Relaxed structures from a DFT study of S at the coincidence interface of Mo(110) with Ti-terminated TiN(111)

They can include metastable forms and reference structures, such as a clean host or a free molecule. Learned potentials proposed many of the starting structures, and made any amorphous part.

A periodic cell (Mo83N39STi52), relaxed in r2SCAN with the first 40 atoms held:
175
Lattice="7.2762 2.5725 0 -1.819 12.8626 0 1.4082 1.3979 23.1221" pbc="T T T"
N 3.259 3.461 18.85
N 6.189 3.461 18.849
N 0.016 13.747 18.849
N 1.681 6.017 18.855
N 4.643 6.024 18.851
N 7.595 6.029 18.851
N 3.031 8.578 18.867
N 5.992 8.583 18.862
N 7.358 11.148 18.868
N 1.496 11.155 18.86
N 4.421 11.15 18.865
N 2.935 13.741 18.851
N 5.852 13.734 18.855
Ti 1.846 2.611 20.042
Ti 4.768 2.605 20.049
Ti 3.209 5.189 20.025
Ti 6.176 5.189 20.032
Ti 1.546 7.737 20.031
Ti 4.521 7.745 20.024
Ti 7.502 7.755 20.022
Ti 2.92 10.304 20.05
Ti 5.861 10.306 20.041
Ti -0.001 10.304 20.053
Ti 1.472 12.885 20.053
Ti 4.369 12.88 20.054
Ti 5.852 15.462 20.052
Mo 3.229 3.897 22.427
Mo 5.931 3.897 22.409
Mo 2.426 6.517 22.389
Mo 5.132 6.501 22.402
Mo 7.82 6.482 22.423
Mo 1.534 9.121 22.399
Mo 4.26 9.118 22.399
Mo 6.982 9.105 22.392
Mo 0.562 11.66 22.371
Mo 3.323 11.675 22.378
Mo 6.073 11.687 22.39
Mo -0.437 14.193 22.389
Mo 2.311 14.204 22.375
Mo 5.072 14.217 22.37
Mo 0.954 1.25 1.494
Mo 0.057 3.829 1.527
Mo 2.777 3.828 1.518
Mo 5.499 3.826 1.508
Mo 1.895 6.401 1.513
Mo 4.615 6.402 1.523
Mo 0.982 8.977 1.473
Mo 3.716 8.976 1.484
Mo 6.445 8.975 1.494
Mo 0.05 11.547 1.47
Mo 2.786 11.551 1.465
Mo 5.522 11.552 1.47
Mo 1.865 14.113 1.487
Mo 4.594 14.117 1.472
Mo 1.878 2.548 3.727
Mo 4.604 2.55 3.719
Mo 0.968 5.12 3.724
Mo 3.696 5.123 3.737
Mo 6.426 5.12 3.732
Mo 0.064 7.695 3.719
Mo 2.789 7.697 3.723
Mo 5.517 7.695 3.724
Mo -0.845 10.266 3.695
Mo 1.884 10.267 3.7
Mo 4.612 10.265 3.704
Mo 0.965 12.84 3.702
Mo 3.703 12.837 3.702
Mo 5.511 15.411 3.713
Mo 0.974 8.986 5.94
Mo 3.701 8.985 5.946
Mo 6.436 8.988 5.942
Mo 0.062 11.554 5.941
Mo 2.788 11.565 5.925
Mo 5.516 11.553 5.94
Mo 1.883 14.132 5.948
Mo 4.612 14.134 5.942
Mo 0.972 1.269 5.954
Mo 0.057 3.846 5.967
Mo 2.786 3.843 5.967
Mo 5.517 3.841 5.964
Mo 1.892 6.427 5.971
Mo 4.603 6.415 5.964
Mo -0.833 10.288 8.135
Mo 1.913 10.295 8.125
Mo 4.608 10.283 8.134
Mo 1.887 2.549 8.2
Mo 4.619 2.554 8.19
Mo 0.955 5.117 8.181
Mo 3.678 5.126 8.196
Mo 6.426 5.116 8.196
Mo 0.052 7.706 8.154
Mo 2.773 7.723 8.219
Mo 5.496 7.716 8.167
Mo 0.975 12.861 8.155
Mo 3.726 12.858 8.152
Mo 5.532 15.431 8.182
Mo 2.832 11.624 10.307
Mo 1.026 1.282 10.408
Mo 2.767 3.826 10.412
Mo 5.528 3.832 10.411
Mo 1.714 6.304 10.397
Mo 4.569 6.361 10.369
Mo 7.272 6.386 10.398
Mo 0.869 9.007 10.368
Mo 6.343 8.969 10.36
Mo 0.139 11.583 10.357
Mo 5.501 11.564 10.367
Mo 1.975 14.128 10.396
Mo 4.71 14.168 10.378
S 3.174 8.376 10.892
Ti 1.808 2.594 12.726
Ti 4.706 2.586 12.727
Ti 0.342 5.17 12.744
Ti 3.269 5.162 12.736
Ti 6.18 5.172 12.726
Ti 4.684 7.744 12.742
Ti 3.029 10.261 12.688
Ti 1.426 12.865 12.732
Ti 4.36 12.858 12.733
Ti 5.789 15.445 12.725
Ti 1.684 7.724 12.81
Ti 0.052 10.292 12.755
Ti 6.045 10.326 12.781
N 3.256 1.727 13.926
N 1.772 4.32 13.922
N 4.7 4.313 13.924
N 7.614 4.309 13.925
N 0.225 6.885 13.935
N 3.18 6.897 13.914
N 6.121 6.894 13.918
N 1.589 9.46 13.925
N 4.547 9.469 13.887
N 0.015 12.015 13.929
N 2.948 12.001 13.906
N 5.894 12.031 13.931
N 4.361 14.586 13.927
Ti 6.15 3.45 15.124
Ti 3.224 3.453 15.127
Ti 1.7 6.033 15.149
Ti 4.639 6.036 15.129
Ti 7.572 6.031 15.13
Ti 0.141 8.605 15.148
Ti 3.096 8.612 15.143
Ti 6.037 8.609 15.133
Ti 1.523 11.161 15.121
Ti 4.458 11.166 15.118
Ti -0.017 13.736 15.124
Ti 2.911 13.735 15.119
Ti 5.848 13.732 15.125
N 1.793 2.593 16.385
N 4.721 2.59 16.385
N 3.2 5.165 16.383
N 6.136 5.165 16.382
N 1.635 7.74 16.394
N 4.582 7.738 16.385
N 7.529 7.737 16.387
N 0.069 10.311 16.398
N 3.011 10.31 16.391
N 5.954 10.311 16.392
N 1.479 12.878 16.389
N 4.408 12.877 16.391
N 5.827 15.455 16.39
Ti 3.123 6.872 17.645
Ti 6.074 6.879 17.641
Ti 1.563 9.436 17.647
Ti 4.503 9.437 17.644
Ti 7.449 9.44 17.645
Ti 2.975 12.012 17.646
Ti 1.75 4.307 17.65
Ti 4.694 4.311 17.651
Ti 7.633 4.312 17.655
Ti 0.049 12.018 17.652
Ti 5.904 12.011 17.65
Ti 1.47 14.599 17.653
Ti 4.397 14.596 17.653

A periodic cell (Mo83N39STi52), relaxed in r2SCAN with the first 40 atoms held:
175
Lattice="7.2762 2.5725 0 -1.819 12.8626 0 1.4082 1.3979 23.1221" pbc="T T T"
N 3.259 3.461 18.85
N 6.189 3.461 18.849
N 0.016 13.747 18.849
N 1.681 6.017 18.855
N 4.643 6.024 18.851
N 7.595 6.029 18.851
N 3.031 8.578 18.867
N 5.992 8.583 18.862
N 7.358 11.148 18.868
N 1.496 11.155 18.86
N 4.421 11.15 18.865
N 2.935 13.741 18.851
N 5.852 13.734 18.855
Ti 1.846 2.611 20.042
Ti 4.768 2.605 20.049
Ti 3.209 5.189 20.025
Ti 6.176 5.189 20.032
Ti 1.546 7.737 20.031
Ti 4.521 7.745 20.024
Ti 7.502 7.755 20.022
Ti 2.92 10.304 20.05
Ti 5.861 10.306 20.041
Ti -0.001 10.304 20.053
Ti 1.472 12.885 20.053
Ti 4.369 12.88 20.054
Ti 5.852 15.462 20.052
Mo 3.229 3.897 22.427
Mo 5.931 3.897 22.409
Mo 2.426 6.517 22.389
Mo 5.132 6.501 22.402
Mo 7.82 6.482 22.423
Mo 1.534 9.121 22.399
Mo 4.26 9.118 22.399
Mo 6.982 9.105 22.392
Mo 0.562 11.66 22.371
Mo 3.323 11.675 22.378
Mo 6.073 11.687 22.39
Mo -0.437 14.193 22.389
Mo 2.311 14.204 22.375
Mo 5.072 14.217 22.37
Mo 0.943 1.246 1.497
Mo 0.046 3.827 1.525
Mo 2.763 3.826 1.519
Mo 5.489 3.823 1.503
Mo 1.884 6.398 1.511
Mo 4.604 6.399 1.524
Mo 0.971 8.976 1.475
Mo 3.703 8.975 1.482
Mo 6.435 8.971 1.498
Mo 0.041 11.544 1.466
Mo 2.777 11.548 1.468
Mo 5.513 11.548 1.468
Mo 1.853 14.11 1.482
Mo 4.584 14.113 1.475
Mo 1.86 2.545 3.724
Mo 4.584 2.543 3.718
Mo 0.946 5.121 3.734
Mo 3.677 5.117 3.732
Mo 6.408 5.117 3.728
Mo 0.043 7.693 3.717
Mo 2.768 7.691 3.718
Mo 5.494 7.69 3.719
Mo -0.866 10.262 3.698
Mo 1.864 10.261 3.7
Mo 4.593 10.263 3.712
Mo 0.951 12.833 3.705
Mo 3.679 12.835 3.697
Mo 5.491 15.408 3.707
Mo 0.941 8.979 5.941
Mo 3.677 8.982 5.936
Mo 2.756 11.547 5.939
Mo 0.031 11.558 5.927
Mo 5.49 11.553 5.937
Mo 1.854 14.129 5.946
Mo 4.58 14.12 5.944
Mo 0.942 1.263 5.952
Mo 0.028 3.838 5.963
Mo 2.756 3.835 5.964
Mo 5.487 3.836 5.956
Mo 1.846 6.409 5.961
Mo 4.574 6.412 5.961
Mo 6.41 8.993 5.964
Mo -0.848 10.291 8.126
Mo 1.848 10.275 8.132
Mo 4.566 10.269 8.143
Mo 3.675 12.856 8.14
Mo 1.848 2.545 8.193
Mo 4.581 2.56 8.188
Mo 0.906 5.119 8.191
Mo 3.653 5.109 8.193
Mo 6.392 5.112 8.199
Mo 0.008 7.717 8.207
Mo 2.726 7.709 8.161
Mo 5.462 7.682 8.17
Mo 0.958 12.852 8.16
Mo 5.483 15.426 8.16
Mo 0.082 11.617 10.304
Mo 5.371 11.595 10.342
Mo 1.004 1.25 10.402
Mo 2.726 3.819 10.409
Mo 5.503 3.838 10.409
Mo 1.784 6.356 10.369
Mo 4.482 6.365 10.389
Mo 7.247 6.376 10.407
Mo 6.203 8.849 10.385
Mo 3.582 8.973 10.364
Mo 2.744 11.563 10.361
Mo 1.93 14.156 10.391
Mo 4.652 14.152 10.369
S 0.335 8.345 10.907
Ti 1.808 2.585 12.727
Ti 4.707 2.583 12.723
Ti 0.351 5.157 12.741
Ti 3.272 5.172 12.729
Ti 6.184 5.166 12.726
Ti 4.686 7.743 12.747
Ti 0.074 10.256 12.69
Ti 1.436 12.857 12.724
Ti 4.389 12.865 12.747
Ti 5.791 15.438 12.727
Ti 1.748 7.737 12.769
Ti 3.095 10.321 12.789
Ti 6.025 10.288 12.798
N 3.264 1.725 13.926
N 1.783 4.315 13.922
N 4.7 4.312 13.922
N 7.618 4.302 13.924
N 0.247 6.892 13.917
N 3.197 6.89 13.922
N 6.127 6.893 13.92
N 1.604 9.466 13.89
N 4.565 9.455 13.934
N 0.022 11.999 13.906
N 2.962 12.028 13.934
N 5.926 12.026 13.925
N 4.37 14.586 13.929
Ti 6.157 3.447 15.124
Ti 3.229 3.452 15.126
Ti 1.71 6.033 15.136
Ti 4.646 6.033 15.133
Ti 7.578 6.026 15.128
Ti 0.161 8.605 15.144
Ti 3.104 8.605 15.139
Ti 6.045 8.605 15.15
Ti 1.525 11.162 15.117
Ti 4.483 11.173 15.144
Ti -0.012 13.736 15.119
Ti 2.921 13.731 15.123
Ti 5.867 13.732 15.118
N 1.796 2.589 16.383
N 4.724 2.592 16.387
N 3.203 5.163 16.383
N 6.141 5.163 16.383
N 1.639 7.737 16.39
N 4.59 7.736 16.389
N 7.538 7.735 16.386
N 0.077 10.309 16.392
N 3.016 10.311 16.394
N 5.97 10.311 16.397
N 1.483 12.878 16.389
N 4.416 12.883 16.396
N 5.833 15.451 16.386
Ti 1.751 4.307 17.648
Ti 3.125 6.874 17.64
Ti 6.079 6.875 17.647
Ti 1.567 9.437 17.646
Ti 4.506 9.437 17.647
Ti 7.452 9.44 17.647
Ti 0.051 12.017 17.647
Ti 5.908 12.011 17.648
Ti 4.696 4.31 17.652
Ti 7.634 4.31 17.653
Ti 2.977 12.015 17.651
Ti 1.471 14.6 17.654
Ti 4.401 14.595 17.653

A periodic cell (Mo83N39STi52), relaxed in r2SCAN with the first 40 atoms held:
175
Lattice="7.2762 2.5725 0 -1.819 12.8626 0 1.4082 1.3979 23.1221" pbc="T T T"
N 3.259 3.461 18.85
N 6.189 3.461 18.849
N 0.016 13.747 18.849
N 1.681 6.017 18.855
N 4.643 6.024 18.851
N 7.595 6.029 18.851
N 3.031 8.578 18.867
N 5.992 8.583 18.862
N 7.358 11.148 18.868
N 1.496 11.155 18.86
N 4.421 11.15 18.865
N 2.935 13.741 18.851
N 5.852 13.734 18.855
Ti 1.846 2.611 20.042
Ti 4.768 2.605 20.049
Ti 3.209 5.189 20.025
Ti 6.176 5.189 20.032
Ti 1.546 7.737 20.031
Ti 4.521 7.745 20.024
Ti 7.502 7.755 20.022
Ti 2.92 10.304 20.05
Ti 5.861 10.306 20.041
Ti -0.001 10.304 20.053
Ti 1.472 12.885 20.053
Ti 4.369 12.88 20.054
Ti 5.852 15.462 20.052
Mo 3.229 3.897 22.427
Mo 5.931 3.897 22.409
Mo 2.426 6.517 22.389
Mo 5.132 6.501 22.402
Mo 7.82 6.482 22.423
Mo 1.534 9.121 22.399
Mo 4.26 9.118 22.399
Mo 6.982 9.105 22.392
Mo 0.562 11.66 22.371
Mo 3.323 11.675 22.378
Mo 6.073 11.687 22.39
Mo -0.437 14.193 22.389
Mo 2.311 14.204 22.375
Mo 5.072 14.217 22.37
Mo 0.962 1.254 1.498
Mo 0.066 3.832 1.526
Mo 2.786 3.831 1.52
Mo 5.511 3.829 1.506
Mo 1.904 6.404 1.51
Mo 4.624 6.404 1.526
Mo 0.99 8.982 1.476
Mo 3.725 8.977 1.481
Mo 6.456 8.976 1.496
Mo 0.058 11.551 1.467
Mo 2.792 11.554 1.469
Mo 5.529 11.555 1.467
Mo 1.874 14.116 1.483
Mo 4.604 14.119 1.478
Mo 1.893 2.55 3.728
Mo 4.618 2.553 3.722
Mo 0.986 5.125 3.729
Mo 3.715 5.122 3.727
Mo 6.441 5.126 3.738
Mo 0.078 7.697 3.71
Mo 2.807 7.699 3.726
Mo 5.533 7.7 3.728
Mo -0.826 10.268 3.701
Mo 1.901 10.271 3.697
Mo 4.628 10.271 3.704
Mo 0.98 12.843 3.707
Mo 3.713 12.844 3.698
Mo 5.526 15.416 3.713
Mo 1.912 6.421 5.948
Mo 0.994 8.984 5.944
Mo 3.728 8.99 5.945
Mo 0.086 11.567 5.938
Mo 2.813 11.559 5.939
Mo 5.54 11.57 5.925
Mo 1.907 14.137 5.948
Mo 4.634 14.139 5.943
Mo 0.995 1.274 5.96
Mo 0.08 3.848 5.967
Mo 5.54 3.849 5.967
Mo 2.81 3.853 5.972
Mo 4.643 6.433 5.977
Mo 6.453 8.991 5.952
Mo 0.084 7.72 8.14
Mo -0.794 10.291 8.143
Mo 1.923 10.291 8.131
Mo 4.663 10.3 8.129
Mo 3.735 12.867 8.149
Mo 1.915 2.551 8.195
Mo 4.649 2.56 8.198
Mo 0.984 5.15 8.172
Mo 3.719 5.124 8.19
Mo 6.444 5.132 8.199
Mo 2.808 7.713 8.17
Mo 5.533 7.726 8.227
Mo 1.015 12.866 8.174
Mo 5.561 15.425 8.183
Mo 5.559 11.624 10.327
Mo 1.045 1.273 10.409
Mo 2.784 3.835 10.403
Mo 5.559 3.847 10.414
Mo 4.497 6.334 10.409
Mo 1.819 6.395 10.359
Mo 7.349 6.368 10.374
Mo 0.973 8.994 10.372
Mo 3.648 8.994 10.382
Mo 0.187 11.604 10.362
Mo 2.876 11.582 10.35
Mo 4.744 14.143 10.383
Mo 1.992 14.16 10.401
S 6.017 8.412 10.869
Ti 1.805 2.599 12.724
Ti 4.705 2.592 12.725
Ti 0.337 5.175 12.723
Ti 3.263 5.17 12.741
Ti 6.179 5.162 12.734
Ti 0.025 10.286 12.744
Ti 5.991 10.266 12.681
Ti 1.422 12.87 12.728
Ti 4.352 12.862 12.74
Ti 5.785 15.447 12.728
Ti 4.623 7.727 12.816
Ti 1.717 7.755 12.768
Ti 3.005 10.295 12.76
N 3.253 1.733 13.926
N 1.765 4.322 13.918
N 4.69 4.317 13.926
N 7.614 4.31 13.927
N 0.215 6.898 13.888
N 3.159 6.887 13.936
N 6.111 6.898 13.915
N 1.558 9.46 13.926
N 4.534 9.465 13.92
N 0.005 12.014 13.926
N 2.942 12.018 13.929
N 5.884 12.004 13.906
N 4.353 14.586 13.926
Ti 6.146 3.449 15.125
Ti 3.22 3.456 15.128
Ti 1.695 6.038 15.128
Ti 4.63 6.032 15.146
Ti 7.565 6.036 15.125
Ti 0.121 8.599 15.118
Ti 3.076 8.61 15.146
Ti 6.031 8.616 15.142
Ti 1.506 11.161 15.128
Ti 4.461 11.164 15.124
Ti -0.023 13.737 15.123
Ti 2.907 13.734 15.123
Ti 5.84 13.736 15.122
N 1.788 2.594 16.382
N 4.717 2.593 16.387
N 3.191 5.166 16.385
N 6.135 5.167 16.382
N 1.62 7.739 16.388
N 4.578 7.74 16.39
N 7.524 7.739 16.382
N 0.062 10.305 16.392
N 3.003 10.311 16.398
N 5.95 10.31 16.39
N 1.474 12.881 16.392
N 4.405 12.878 16.392
N 5.824 15.452 16.388
Ti 1.745 4.311 17.644
Ti 3.121 6.874 17.643
Ti 6.073 6.878 17.647
Ti 1.559 9.436 17.649
Ti 4.5 9.437 17.645
Ti 7.445 9.44 17.641
Ti 5.902 12.008 17.645
Ti 4.693 4.311 17.653
Ti 7.631 4.312 17.653
Ti 0.045 12.018 17.651
Ti 2.973 12.014 17.65
Ti 1.469 14.601 17.655
Ti 4.396 14.594 17.652

A periodic cell (Mo84N39STi52), relaxed in r2SCAN with the first 40 atoms held:
176
Lattice="7.2762 2.5725 0 -1.819 12.8626 0 1.4082 1.3979 23.1221" pbc="T T T"
N 3.259 3.461 18.85
N 6.189 3.461 18.849
N 0.016 13.747 18.849
N 1.681 6.017 18.855
N 4.643 6.024 18.851
N 7.595 6.029 18.851
N 3.031 8.578 18.867
N 5.992 8.583 18.862
N 7.358 11.148 18.868
N 1.496 11.155 18.86
N 4.421 11.15 18.865
N 2.935 13.741 18.851
N 5.852 13.734 18.855
Ti 1.846 2.611 20.042
Ti 4.768 2.605 20.049
Ti 3.209 5.189 20.025
Ti 6.176 5.189 20.032
Ti 1.546 7.737 20.031
Ti 4.521 7.745 20.024
Ti 7.502 7.755 20.022
Ti 2.92 10.304 20.05
Ti 5.861 10.306 20.041
Ti -0.001 10.304 20.053
Ti 1.472 12.885 20.053
Ti 4.369 12.88 20.054
Ti 5.852 15.462 20.052
Mo 3.229 3.897 22.427
Mo 5.931 3.897 22.409
Mo 2.426 6.517 22.389
Mo 5.132 6.501 22.402
Mo 7.82 6.482 22.423
Mo 1.534 9.121 22.399
Mo 4.26 9.118 22.399
Mo 6.982 9.105 22.392
Mo 0.562 11.66 22.371
Mo 3.323 11.675 22.378
Mo 6.073 11.687 22.39
Mo -0.437 14.193 22.389
Mo 2.311 14.204 22.375
Mo 5.072 14.217 22.37
Mo 0.954 1.246 1.483
Mo 0.055 3.826 1.512
Mo 2.773 3.825 1.505
Mo 5.5 3.822 1.495
Mo 1.894 6.399 1.498
Mo 4.616 6.399 1.509
Mo 0.98 8.978 1.463
Mo 3.715 8.975 1.47
Mo 6.445 8.972 1.482
Mo 0.051 11.546 1.458
Mo 2.785 11.55 1.454
Mo 5.52 11.55 1.458
Mo 1.865 14.111 1.473
Mo 4.593 14.114 1.462
Mo 1.877 2.542 3.706
Mo 4.599 2.544 3.698
Mo 0.965 5.116 3.708
Mo 3.697 5.114 3.708
Mo 6.428 5.113 3.708
Mo 0.059 7.69 3.689
Mo 2.788 7.689 3.691
Mo 5.512 7.69 3.703
Mo -0.851 10.263 3.673
Mo 1.884 10.261 3.679
Mo 4.61 10.262 3.686
Mo 0.965 12.835 3.687
Mo 3.697 12.835 3.682
Mo 5.508 15.408 3.692
Mo 0.975 1.27 5.93
Mo 0.048 3.832 5.939
Mo 2.779 3.831 5.937
Mo 5.514 3.836 5.933
Mo 1.863 6.397 5.911
Mo 4.606 6.397 5.922
Mo 0.968 8.98 5.888
Mo 3.698 8.98 5.913
Mo 6.419 8.972 5.926
Mo 0.076 11.564 5.895
Mo 2.793 11.561 5.911
Mo 5.515 11.552 5.904
Mo 1.888 14.131 5.926
Mo 4.609 14.137 5.905
Mo -0.799 10.343 8.04
Mo 2.736 7.632 8.065
Mo 0.028 7.692 8.126
Mo 1.903 10.269 8.115
Mo 4.603 10.27 8.118
Mo 0.997 12.874 8.136
Mo 3.735 12.866 8.122
Mo 5.539 15.447 8.142
Mo 1.882 2.55 8.169
Mo 4.616 2.557 8.156
Mo 0.933 5.098 8.16
Mo 3.676 5.093 8.157
Mo 6.42 5.115 8.165
Mo 5.472 7.677 8.151
Mo 5.75 11.917 10.232
Mo 3.424 8.625 10.292
Mo 0.944 8.989 10.342
Mo 2.791 11.635 10.289
Mo 0.155 11.667 10.347
Mo 1.029 1.298 10.395
Mo 2.76 3.809 10.395
Mo 5.534 3.841 10.398
Mo 1.781 6.296 10.367
Mo 4.549 6.298 10.376
Mo 7.273 6.371 10.389
Mo 6.366 8.928 10.357
Mo 1.965 14.174 10.383
Mo 4.685 14.247 10.355
S 4.558 10.323 11.219
Ti 1.811 2.599 12.728
Ti 4.71 2.594 12.728
Ti 0.339 5.178 12.74
Ti 3.27 5.176 12.726
Ti 6.181 5.181 12.73
Ti 1.432 12.874 12.737
Ti 4.37 12.853 12.74
Ti 5.798 15.46 12.73
Ti 1.708 7.732 12.77
Ti 4.67 7.763 12.76
Ti 0.054 10.306 12.776
Ti 2.976 10.28 12.872
Ti 6.065 10.335 12.908
N 3.262 1.734 13.928
N 1.775 4.323 13.916
N 4.697 4.318 13.919
N 7.616 4.312 13.924
N 3.184 6.897 13.918
N 6.12 6.9 13.919
N 0.013 12.025 13.94
N 4.363 14.582 13.919
N 0.251 6.872 13.957
N 1.553 9.437 13.974
N 4.551 9.452 13.994
N 2.954 12.023 13.95
N 5.893 12.05 13.967
Ti 3.227 3.455 15.127
Ti 6.15 3.454 15.124
Ti 1.708 6.031 15.141
Ti 4.641 6.032 15.131
Ti 7.574 6.03 15.13
Ti 1.512 11.172 15.15
Ti -0.019 13.743 15.126
Ti 2.912 13.735 15.126
Ti 5.848 13.741 15.135
Ti 0.145 8.603 15.177
Ti 3.083 8.597 15.174
Ti 6.044 8.592 15.176
Ti 4.463 11.172 15.176
N 1.793 2.596 16.386
N 4.721 2.595 16.387
N 3.204 5.162 16.388
N 6.137 5.165 16.384
N 1.635 7.731 16.411
N 4.582 7.732 16.399
N 7.537 7.732 16.395
N 0.063 10.315 16.415
N 3.006 10.31 16.417
N 5.956 10.309 16.42
N 1.477 12.887 16.4
N 4.407 12.889 16.407
N 5.827 15.461 16.394
Ti 1.748 4.308 17.648
Ti 3.126 6.868 17.65
Ti 6.076 6.873 17.649
Ti 4.694 4.309 17.653
Ti 7.632 4.313 17.655
Ti 1.562 9.439 17.66
Ti 4.503 9.435 17.661
Ti 7.451 9.438 17.654
Ti 0.047 12.024 17.657
Ti 2.974 12.018 17.659
Ti 5.902 12.014 17.663
Ti 1.469 14.603 17.655
Ti 4.396 14.6 17.655

A periodic cell (Mo83N39STi52), relaxed in r2SCAN with the first 40 atoms held:
175
Lattice="7.2762 2.5725 0 -1.819 12.8626 0 1.4082 1.3979 23.1221" pbc="T T T"
N 3.259 3.461 18.85
N 6.189 3.461 18.849
N 0.016 13.747 18.849
N 1.681 6.017 18.855
N 4.643 6.024 18.851
N 7.595 6.029 18.851
N 3.031 8.578 18.867
N 5.992 8.583 18.862
N 7.358 11.148 18.868
N 1.496 11.155 18.86
N 4.421 11.15 18.865
N 2.935 13.741 18.851
N 5.852 13.734 18.855
Ti 1.846 2.611 20.042
Ti 4.768 2.605 20.049
Ti 3.209 5.189 20.025
Ti 6.176 5.189 20.032
Ti 1.546 7.737 20.031
Ti 4.521 7.745 20.024
Ti 7.502 7.755 20.022
Ti 2.92 10.304 20.05
Ti 5.861 10.306 20.041
Ti -0.001 10.304 20.053
Ti 1.472 12.885 20.053
Ti 4.369 12.88 20.054
Ti 5.852 15.462 20.052
Mo 3.229 3.897 22.427
Mo 5.931 3.897 22.409
Mo 2.426 6.517 22.389
Mo 5.132 6.501 22.402
Mo 7.82 6.482 22.423
Mo 1.534 9.121 22.399
Mo 4.26 9.118 22.399
Mo 6.982 9.105 22.392
Mo 0.562 11.66 22.371
Mo 3.323 11.675 22.378
Mo 6.073 11.687 22.39
Mo -0.437 14.193 22.389
Mo 2.311 14.204 22.375
Mo 5.072 14.217 22.37
Mo 0.96 1.235 1.495
Mo 0.064 3.816 1.528
Mo 2.783 3.813 1.516
Mo 5.508 3.81 1.509
Mo 1.902 6.389 1.51
Mo 4.622 6.388 1.52
Mo 0.984 8.971 1.473
Mo 3.719 8.967 1.483
Mo 6.451 8.963 1.492
Mo 0.058 11.537 1.473
Mo 2.792 11.54 1.468
Mo 5.526 11.544 1.471
Mo 1.871 14.099 1.488
Mo 4.602 14.105 1.476
Mo 1.893 2.519 3.727
Mo 4.619 2.521 3.723
Mo 0.98 5.095 3.721
Mo 3.712 5.094 3.727
Mo 6.442 5.09 3.728
Mo 0.071 7.672 3.709
Mo 2.793 7.671 3.711
Mo 5.52 7.674 3.721
Mo -0.837 10.242 3.708
Mo 1.892 10.243 3.71
Mo 4.622 10.245 3.704
Mo 0.978 12.815 3.708
Mo 3.708 12.815 3.707
Mo 5.528 15.383 3.723
Mo 4.625 6.377 5.95
Mo 6.448 8.947 5.934
Mo 0.981 8.958 5.943
Mo 3.719 8.961 5.947
Mo 2.8 11.525 5.933
Mo 5.535 11.528 5.943
Mo 0.997 1.23 5.966
Mo 0.079 3.804 5.954
Mo 2.808 3.804 5.957
Mo 5.537 3.807 5.965
Mo 1.897 6.386 5.951
Mo 0.073 11.515 5.962
Mo 1.907 14.091 5.966
Mo 4.636 14.096 5.956
Mo 0.051 7.641 8.133
Mo 2.791 7.652 8.143
Mo 4.631 10.227 8.127
Mo 1.909 2.519 8.201
Mo 4.645 2.529 8.193
Mo 0.988 5.075 8.167
Mo 3.711 5.08 8.187
Mo 6.449 5.09 8.191
Mo 5.514 7.654 8.162
Mo -0.815 10.223 8.222
Mo 1.915 10.235 8.157
Mo 1.019 12.82 8.183
Mo 3.743 12.794 8.153
Mo 5.57 15.385 8.191
Mo 6.394 8.868 10.342
Mo 2.95 11.558 10.34
Mo 1.051 1.258 10.414
Mo 2.791 3.796 10.406
Mo 5.559 3.834 10.41
Mo 4.556 6.339 10.383
Mo 1.836 6.36 10.374
Mo 7.303 6.383 10.392
Mo 1.032 8.947 10.372
Mo 3.684 8.929 10.374
Mo 0.283 11.622 10.401
Mo 2.011 14.124 10.401
Mo 4.72 14.184 10.373
S 5.954 12.122 10.792
Ti 1.811 2.606 12.725
Ti 4.712 2.6 12.727
Ti 0.331 5.195 12.736
Ti 3.265 5.186 12.724
Ti 6.182 5.186 12.726
Ti 4.656 7.765 12.738
Ti 5.944 10.36 12.65
Ti 1.427 12.886 12.748
Ti 4.35 12.869 12.716
Ti 5.791 15.471 12.743
Ti 1.67 7.751 12.759
Ti 0.042 10.328 12.799
Ti 2.98 10.3 12.768
N 3.256 1.747 13.933
N 1.766 4.337 13.91
N 4.692 4.33 13.919
N 7.613 4.326 13.927
N 0.189 6.92 13.893
N 3.168 6.912 13.906
N 6.111 6.917 13.903
N 1.554 9.463 13.941
N 4.525 9.481 13.9
N 2.937 12.03 13.934
N 5.885 12.033 13.934
N 4.355 14.594 13.928
N 0.007 12.037 13.951
Ti 3.216 3.475 15.126
Ti 6.144 3.468 15.129
Ti 1.698 6.047 15.13
Ti 7.564 6.048 15.125
Ti 4.635 6.053 15.125
Ti 0.123 8.596 15.135
Ti 3.074 8.613 15.137
Ti 6.022 8.629 15.116
Ti 1.506 11.176 15.148
Ti 4.455 11.179 15.124
Ti 2.908 13.749 15.127
Ti -0.023 13.751 15.131
Ti 5.836 13.751 15.13
N 1.788 2.606 16.384
N 4.717 2.602 16.386
N 3.191 5.177 16.378
N 6.132 5.177 16.381
N 1.622 7.745 16.387
N 4.576 7.747 16.381
N 7.522 7.749 16.377
N 0.06 10.313 16.397
N 3.007 10.315 16.395
N 5.945 10.316 16.388
N 1.476 12.889 16.398
N 4.403 12.886 16.396
N 5.823 15.463 16.392
Ti 1.745 4.313 17.648
Ti 4.691 4.316 17.648
Ti 3.118 6.875 17.639
Ti 6.073 6.881 17.642
Ti 4.5 9.438 17.644
Ti 7.444 9.443 17.638
Ti 5.901 12.014 17.647
Ti 7.63 4.318 17.654
Ti 1.561 9.438 17.651
Ti 0.046 12.024 17.657
Ti 2.973 12.017 17.652
Ti 1.469 14.605 17.655
Ti 4.396 14.6 17.654
